Relaxed structures from a DFT study of Te on As's site at the Ga core of the 30° Shockley partial in GaAs (F-43m)

They can include metastable forms and reference structures, such as a clean host or a free molecule. Learned potentials proposed many of the starting structures, and made any amorphous part.

The defect in the perfect supercell (As287Ga288Te, charge +1), relaxed in r2SCAN:
576
Lattice="20.8284 -19.6372 0 20.8284 19.6372 0 0 0 16.0337" pbc="T T T"
As 20.833 -17.18 0.001
Ga 23.148 -16.363 0
As 16.2 -13.906 0
As 23.144 -13.91 0
Ga 18.517 -13.09 0
Ga 25.458 -13.094 0
As 11.571 -10.636 0
As 18.514 -10.636 0
As 25.454 -10.638 0.001
Ga 13.885 -9.818 0
Ga 20.828 -9.819 0
Ga 27.767 -9.825 0.002
As 13.886 -7.365 0
As 20.827 -7.365 0
As 27.765 -7.367 0.001
Ga 30.078 -6.558 0.017
Ga 9.258 -6.546 0
Ga 16.199 -6.547 0
Ga 23.139 -6.546 0
As 9.259 -4.092 0
As 16.199 -4.093 0
As 23.137 -4.092 -0.001
As 30.039 -4.098 0.012
As 37.064 -4.098 0.031
Ga 4.635 -3.272 0
Ga 11.573 -3.275 0
Ga 18.512 -3.275 0
Ga 25.447 -3.269 0.001
As 4.632 -0.818 0
As 11.572 -0.821 0
As 18.513 -0.821 0
As 25.45 -0.816 0
As 32.39 -0.772 0.013
As 39.351 -0.813 0.002
Ga 0.012 0.005 0.001
Ga 6.947 -0.002 0
Ga 13.886 -0.004 0
Ga 20.825 0 0
Ga 27.758 0.009 0.005
Ga 34.724 0.012 0.017
As 6.944 2.452 0
As 13.886 2.451 0
As 20.826 2.454 0
As 27.766 2.46 0
As 34.715 2.462 0.001
Ga 9.259 3.267 0
Ga 16.2 3.266 0
Ga 23.139 3.274 0
Ga 30.078 3.281 0.001
Ga 37.033 3.28 0.002
As 9.256 5.722 0.001
As 16.201 5.722 0
As 23.141 5.728 0
As 30.083 5.732 -0.001
Ga 11.571 6.534 0.001
Ga 18.515 6.54 0
Ga 25.454 6.548 0
Ga 32.398 6.549 0
As 11.57 8.991 0.002
As 18.517 8.996 0.001
As 25.457 9.002 0
Ga 13.892 9.782 0.011
Ga 20.832 9.816 -0.001
Ga 27.771 9.821 0
As 13.904 12.242 0.03
As 20.833 12.272 0.001
As 27.772 12.274 0
Ga 23.149 13.092 0
As 23.149 15.546 0.001
Ga 18.552 16.371 0.011
Ga 32.288 -3.194 0.184
Ga 19.677 -16.361 2.005
As 19.673 -13.908 2.004
As 26.614 -13.911 2.005
Ga 15.044 -13.088 2.005
Ga 21.988 -13.092 2.004
As 15.043 -10.635 2.004
As 21.984 -10.638 2.004
As 28.926 -10.641 2.005
Ga 10.414 -9.817 2.004
Ga 17.357 -9.818 2.004
Ga 24.297 -9.821 2.005
As 10.415 -7.364 2.004
As 17.356 -7.365 2.004
As 24.295 -7.366 2.004
As 31.236 -7.373 2.013
Ga 33.542 -6.559 2.015
Ga 12.729 -6.546 2.004
Ga 19.67 -6.547 2.004
Ga 26.607 -6.547 2.007
As 5.789 -4.091 2.004
As 12.729 -4.093 2.004
As 19.669 -4.093 2.004
As 26.594 -4.092 2.01
As 33.567 -4.098 2.043
Ga 8.103 -3.274 2.004
Ga 15.042 -3.275 2.004
Ga 21.98 -3.272 2.004
Ga 28.895 -3.266 2.025
Ga 35.879 -3.254 2.015
As 1.163 -0.817 2.005
As 8.102 -0.82 2.004
As 15.043 -0.821 2.004
As 21.981 -0.818 2.004
As 28.92 -0.812 2.007
As 35.878 -0.808 2.013
Ga 3.478 0.001 2.005
Ga 10.416 -0.004 2.004
Ga 17.356 -0.003 2.004
Ga 24.292 0.003 2.005
Ga 31.225 0.029 2.025
Ga 38.197 0.008 2.007
As 3.475 2.455 2.005
As 10.415 2.451 2.005
As 17.356 2.451 2.004
As 24.296 2.456 2.004
As 31.237 2.474 2.009
As 38.189 2.459 2.005
Ga 5.789 3.271 2.004
Ga 12.729 3.266 2.005
Ga 19.669 3.271 2.004
Ga 26.608 3.278 2.005
Ga 33.556 3.281 2.007
As 12.729 5.722 2.005
As 19.671 5.726 2.005
As 26.611 5.73 2.004
As 33.557 5.732 2.004
Ga 8.1 6.54 2.005
Ga 15.045 6.53 2.008
Ga 21.984 6.545 2.004
Ga 28.925 6.55 2.004
As 15.05 8.985 2.014
As 21.986 9 2.004
As 28.927 9.003 2.004
Ga 10.411 9.805 2.007
Ga 17.361 9.812 2.005
Ga 24.3 9.819 2.004
As 17.362 12.27 2.007
As 24.302 12.274 2.005
Ga 19.679 13.09 2.005
Ga 26.617 13.093 2.004
As 19.688 15.545 2.014
Ga 22.002 16.367 2.008
As 20.831 -17.181 4.009
Ga 23.147 -16.364 4.008
As 16.2 -13.907 4.008
As 23.144 -13.91 4.008
Ga 18.515 -13.09 4.008
Ga 25.458 -13.093 4.008
As 11.571 -10.635 4.008
As 18.514 -10.637 4.008
As 25.456 -10.638 4.008
Ga 13.885 -9.817 4.008
Ga 20.828 -9.819 4.008
Ga 27.768 -9.822 4.009
As 13.886 -7.364 4.008
As 20.826 -7.365 4.008
As 27.766 -7.366 4.01
Ga 9.258 -6.546 4.008
Ga 16.2 -6.547 4.008
Ga 23.138 -6.546 4.009
Ga 30.075 -6.546 4.015
As 9.259 -4.092 4.008
As 16.199 -4.093 4.008
As 23.133 -4.092 4.01
As 30.078 -4.091 4.011
As 37.034 -4.091 4.01
Ga 4.636 -3.272 4.01
Ga 11.573 -3.275 4.008
Ga 18.511 -3.275 4.008
Ga 25.442 -3.269 4.014
Ga 32.388 -3.264 4.032
As 4.632 -0.818 4.009
As 11.572 -0.821 4.008
As 18.512 -0.821 4.008
As 25.45 -0.816 4.009
As 32.397 -0.811 4.011
As 39.348 -0.816 4.01
Ga 0.007 0.003 4.009
Ga 6.947 -0.001 4.008
Ga 13.886 -0.004 4.008
Ga 20.824 0 4.008
Ga 27.76 0.007 4.012
Ga 34.711 0.01 4.015
As 6.945 2.453 4.008
As 13.886 2.451 4.009
As 20.826 2.454 4.008
As 27.766 2.46 4.009
As 34.714 2.461 4.01
Ga 9.259 3.269 4.008
Ga 16.2 3.266 4.01
Ga 23.138 3.275 4.008
Ga 30.077 3.286 4.014
Ga 37.03 3.278 4.009
As 9.258 5.724 4.009
As 16.202 5.72 4.011
As 23.141 5.728 4.008
As 30.082 5.736 4.01
Ga 11.572 6.539 4.009
Ga 18.514 6.543 4.008
Ga 25.454 6.548 4.008
Ga 32.398 6.55 4.009
As 11.571 8.995 4.01
As 18.516 8.999 4.01
As 25.457 9.002 4.008
Ga 13.885 9.811 4.01
Ga 20.831 9.817 4.009
Ga 27.77 9.821 4.008
As 13.888 12.269 4.01
As 20.831 12.272 4.01
As 27.772 12.274 4.008
Ga 16.202 13.091 4.008
Ga 23.147 13.092 4.008
As 23.151 15.546 4.011
Ga 18.522 16.369 4.01
Ga 19.675 -16.362 6.012
As 19.672 -13.909 6.012
As 26.615 -13.911 6.012
Ga 15.043 -13.089 6.012
Ga 21.987 -13.091 6.012
As 15.042 -10.636 6.012
As 21.985 -10.637 6.012
As 28.927 -10.64 6.012
Ga 10.414 -9.817 6.013
Ga 17.357 -9.818 6.013
Ga 24.298 -9.82 6.012
As 10.415 -7.364 6.012
As 17.356 -7.365 6.012
As 24.296 -7.365 6.012
As 31.24 -7.367 6.012
Ga 12.729 -6.546 6.013
Ga 19.669 -6.547 6.013
Ga 26.606 -6.545 6.012
Ga 33.552 -6.55 6.012
As 5.791 -4.091 6.013
As 12.729 -4.093 6.012
As 19.666 -4.093 6.013
As 26.606 -4.091 6.012
As 33.561 -4.093 6.012
Ga 8.105 -3.274 6.013
Ga 15.043 -3.275 6.013
Ga 21.976 -3.272 6.013
Ga 28.916 -3.268 6.012
Ga 35.874 -3.266 6.012
As 1.162 -0.817 6.012
As 8.103 -0.82 6.012
As 15.043 -0.821 6.013
As 21.981 -0.818 6.012
As 28.923 -0.814 6.012
As 35.874 -0.814 6.012
Ga 3.477 0.001 6.012
Ga 10.417 -0.003 6.013
Ga 17.356 -0.004 6.013
Ga 24.292 0.004 6.012
Ga 31.233 0.01 6.012
Ga 38.19 0.006 6.012
As 17.358 2.449 6.012
As 3.474 2.455 6.012
As 10.416 2.452 6.012
As 24.295 2.457 6.012
As 31.239 2.462 6.012
As 38.188 2.458 6.012
Ga 5.789 3.271 6.012
Ga 12.729 3.268 6.013
Ga 19.669 3.271 6.012
Ga 26.607 3.278 6.012
Ga 33.554 3.28 6.012
As 12.729 5.723 6.012
As 19.671 5.726 6.012
As 26.611 5.731 6.012
As 33.556 5.732 6.012
Ga 8.1 6.542 6.012
Ga 15.043 6.54 6.012
Ga 21.985 6.545 6.012
Ga 28.923 6.554 6.013
As 15.044 8.997 6.012
As 21.987 9 6.012
As 28.927 9.005 6.013
Ga 10.411 9.813 6.012
Ga 17.358 9.816 6.012
Ga 24.301 9.82 6.012
As 17.359 12.273 6.012
As 24.302 12.274 6.012
Ga 19.675 13.092 6.012
Ga 26.617 13.092 6.013
As 19.676 15.546 6.012
Ga 21.992 16.367 6.013
As 20.831 -17.181 8.016
Ga 23.147 -16.364 8.016
As 16.2 -13.907 8.016
As 23.144 -13.91 8.016
Ga 18.516 -13.09 8.016
Ga 25.458 -13.093 8.016
As 11.571 -10.635 8.017
As 18.514 -10.637 8.017
As 25.456 -10.638 8.016
Ga 13.885 -9.818 8.017
Ga 20.828 -9.819 8.016
Ga 27.768 -9.822 8.015
As 13.886 -7.364 8.017
As 20.826 -7.365 8.017
As 27.766 -7.366 8.015
Ga 9.258 -6.546 8.017
Ga 16.2 -6.547 8.017
Ga 23.138 -6.546 8.016
Ga 30.075 -6.546 8.009
As 9.259 -4.092 8.017
As 16.199 -4.093 8.017
As 23.133 -4.092 8.015
As 30.078 -4.09 8.013
As 37.034 -4.091 8.013
Ga 4.636 -3.272 8.015
Ga 11.573 -3.275 8.017
Ga 18.511 -3.275 8.018
Ga 25.442 -3.269 8.011
Ga 32.388 -3.264 7.992
As 4.632 -0.818 8.016
As 11.572 -0.821 8.017
As 18.512 -0.821 8.017
As 25.45 -0.816 8.015
As 32.397 -0.811 8.012
As 39.348 -0.816 8.014
Ga 0.007 0.003 8.016
Ga 6.947 -0.001 8.016
Ga 13.886 -0.004 8.017
Ga 20.824 0 8.017
Ga 27.76 0.007 8.012
Ga 34.711 0.01 8.009
As 6.945 2.453 8.016
As 13.886 2.451 8.016
As 20.826 2.454 8.017
As 27.766 2.46 8.015
As 34.714 2.461 8.015
Ga 9.259 3.269 8.016
Ga 16.2 3.266 8.015
Ga 23.138 3.274 8.017
Ga 30.077 3.286 8.011
Ga 37.03 3.278 8.015
As 9.258 5.724 8.016
As 16.202 5.72 8.014
As 23.141 5.728 8.017
As 30.082 5.736 8.015
Ga 11.572 6.538 8.016
Ga 18.514 6.543 8.016
Ga 25.454 6.548 8.017
Ga 32.398 6.55 8.016
As 11.571 8.995 8.015
As 18.516 8.999 8.015
As 25.457 9.002 8.017
Ga 13.885 9.811 8.015
Ga 20.831 9.817 8.016
Ga 27.77 9.821 8.017
As 13.888 12.269 8.013
As 20.831 12.272 8.015
As 27.772 12.274 8.017
Ga 16.202 13.091 8.015
Ga 23.147 13.092 8.016
As 23.151 15.546 8.014
Ga 18.522 16.369 8.014
Ga 19.677 -16.361 10.02
As 19.673 -13.908 10.02
As 26.615 -13.911 10.02
Ga 15.044 -13.088 10.02
Ga 21.988 -13.092 10.02
As 15.043 -10.635 10.021
As 21.985 -10.638 10.021
As 28.926 -10.641 10.02
Ga 10.414 -9.818 10.021
Ga 17.357 -9.818 10.021
Ga 24.297 -9.821 10.02
As 10.415 -7.364 10.021
As 17.357 -7.365 10.021
As 24.296 -7.366 10.021
As 31.236 -7.373 10.011
Ga 33.543 -6.559 10.008
Ga 12.729 -6.546 10.021
Ga 19.67 -6.547 10.021
Ga 26.607 -6.548 10.017
As 5.789 -4.091 10.021
As 12.729 -4.093 10.021
As 19.669 -4.093 10.021
As 26.594 -4.092 10.015
As 33.567 -4.098 9.981
Ga 8.103 -3.274 10.021
Ga 15.042 -3.275 10.021
Ga 21.98 -3.272 10.021
Ga 28.895 -3.266 9.999
Ga 35.88 -3.254 10.008
As 1.163 -0.817 10.019
As 8.102 -0.82 10.021
As 15.043 -0.821 10.021
As 21.981 -0.818 10.021
As 28.919 -0.812 10.017
As 35.878 -0.808 10.011
Ga 3.478 0.001 10.02
Ga 10.416 -0.004 10.021
Ga 17.356 -0.003 10.021
Ga 24.292 0.003 10.019
Ga 31.224 0.028 9.999
Ga 38.197 0.008 10.017
As 3.475 2.455 10.02
As 10.415 2.451 10.02
As 17.356 2.451 10.021
As 24.296 2.456 10.021
As 31.237 2.474 10.015
As 38.189 2.459 10.019
Ga 5.789 3.271 10.02
Ga 12.729 3.266 10.02
Ga 19.669 3.271 10.021
Ga 26.608 3.278 10.019
Ga 33.556 3.281 10.017
As 12.729 5.722 10.02
As 19.671 5.726 10.02
As 26.612 5.73 10.021
As 33.557 5.732 10.021
Ga 8.1 6.54 10.02
Ga 15.045 6.53 10.017
Ga 21.984 6.545 10.021
Ga 28.925 6.55 10.021
As 15.05 8.985 10.011
As 21.986 9 10.02
As 28.927 9.003 10.021
Ga 10.411 9.805 10.018
Ga 17.361 9.812 10.02
Ga 24.3 9.819 10.021
As 17.362 12.27 10.017
As 24.302 12.274 10.02
Ga 19.679 13.09 10.019
Ga 26.617 13.093 10.021
As 19.688 15.545 10.011
Ga 22.002 16.367 10.017
Ga 32.289 -3.194 11.84
As 20.833 -17.179 12.024
Ga 23.148 -16.363 12.024
As 16.201 -13.906 12.024
As 23.144 -13.909 12.025
Ga 18.517 -13.09 12.024
Ga 25.458 -13.094 12.024
As 11.571 -10.636 12.025
As 18.514 -10.636 12.025
As 25.455 -10.638 12.024
Ga 13.885 -9.818 12.025
Ga 20.828 -9.819 12.025
Ga 27.768 -9.825 12.023
As 13.885 -7.365 12.025
As 20.827 -7.365 12.025
As 27.765 -7.367 12.024
Ga 30.078 -6.558 12.007
Ga 9.258 -6.546 12.025
Ga 16.199 -6.547 12.025
Ga 23.139 -6.546 12.025
As 9.258 -4.092 12.025
As 16.199 -4.093 12.025
As 23.137 -4.092 12.026
As 30.039 -4.097 12.012
As 37.064 -4.098 11.993
Ga 4.635 -3.272 12.025
Ga 11.572 -3.275 12.025
Ga 18.512 -3.275 12.025
Ga 25.446 -3.269 12.024
As 4.632 -0.818 12.025
As 11.572 -0.821 12.025
As 18.513 -0.821 12.025
As 25.45 -0.816 12.024
As 32.39 -0.772 12.012
As 39.351 -0.813 12.022
Ga 0.012 0.005 12.024
Ga 6.946 -0.002 12.025
Ga 13.886 -0.004 12.025
Ga 20.825 0 12.025
Ga 27.758 0.009 12.018
Ga 34.723 0.012 12.008
As 6.944 2.452 12.025
As 13.886 2.451 12.025
As 20.826 2.454 12.025
As 27.766 2.46 12.024
As 34.715 2.462 12.024
Ga 9.259 3.267 12.024
Ga 16.2 3.266 12.025
Ga 23.139 3.274 12.024
Ga 30.078 3.281 12.024
Ga 37.033 3.28 12.022
As 9.256 5.722 12.024
As 16.201 5.722 12.024
As 23.141 5.728 12.025
As 30.083 5.732 12.026
Ga 11.571 6.534 12.024
Ga 18.515 6.54 12.024
Ga 25.454 6.548 12.025
Ga 32.398 6.549 12.025
As 11.57 8.991 12.023
As 18.517 8.996 12.024
As 25.457 9.002 12.025
Ga 13.892 9.782 12.013
Ga 20.832 9.816 12.025
Ga 27.771 9.821 12.025
As 13.904 12.242 11.993
As 20.833 12.272 12.024
As 27.772 12.274 12.025
Ga 16.219 13.079 12.029
Ga 23.149 13.092 12.024
As 23.149 15.546 12.024
Ga 18.552 16.371 12.013
Ga 19.683 -16.355 14.029
As 19.675 -13.904 14.029
As 26.611 -13.915 14.029
Ga 15.043 -13.089 14.029
Ga 21.99 -13.089 14.029
As 28.915 -10.651 14.029
As 15.042 -10.636 14.029
As 21.986 -10.636 14.029
Ga 10.414 -9.817 14.029
Ga 17.357 -9.819 14.029
Ga 24.299 -9.819 14.029
As 10.414 -7.364 14.029
As 17.356 -7.365 14.029
As 24.298 -7.364 14.029
As 31.205 -7.394 14.029
Ga 33.556 -6.778 14.028
Ga 12.729 -6.546 14.029
Ga 19.669 -6.547 14.029
Ga 26.609 -6.546 14.029
As 5.789 -4.091 14.029
As 12.729 -4.093 14.029
As 19.668 -4.093 14.029
As 26.605 -4.091 14.029
Te 33.557 -4.091 14.029
Ga 8.103 -3.274 14.029
Ga 15.042 -3.275 14.029
Ga 21.98 -3.272 14.03
Ga 28.908 -3.254 14.029
Ga 36.088 -3.195 14.029
As 1.162 -0.817 14.029
As 8.102 -0.82 14.029
As 15.042 -0.821 14.029
As 21.982 -0.818 14.029
As 28.914 -0.808 14.029
As 35.888 -0.773 14.029
Ga 3.477 0 14.029
Ga 10.416 -0.003 14.029
Ga 17.356 -0.004 14.029
Ga 24.293 0.003 14.029
Ga 31.219 0.013 14.029
Ga 38.215 0.026 14.029
As 3.473 2.453 14.029
As 10.415 2.451 14.029
As 17.357 2.451 14.029
As 24.296 2.456 14.029
As 31.24 2.463 14.029
As 38.194 2.472 14.029
Ga 5.787 3.268 14.029
Ga 12.729 3.266 14.029
Ga 19.669 3.27 14.029
Ga 26.608 3.277 14.029
Ga 33.556 3.278 14.029
As 12.729 5.722 14.029
As 19.671 5.725 14.029
As 26.612 5.73 14.029
As 33.556 5.73 14.029
Ga 8.096 6.532 14.029
Ga 15.044 6.534 14.029
Ga 21.985 6.545 14.029
Ga 28.925 6.55 14.029
As 15.046 8.991 14.029
As 21.987 9 14.029
As 28.927 9.003 14.029
Ga 10.4 9.782 14.029
Ga 17.362 9.806 14.029
Ga 24.301 9.819 14.029
As 17.37 12.264 14.029
As 24.302 12.274 14.029
Ga 19.685 13.091 14.029
Ga 26.617 13.093 14.029
As 19.681 15.546 14.029
Ga 21.998 16.366 14.029
Ga 16.219 13.079 16.028
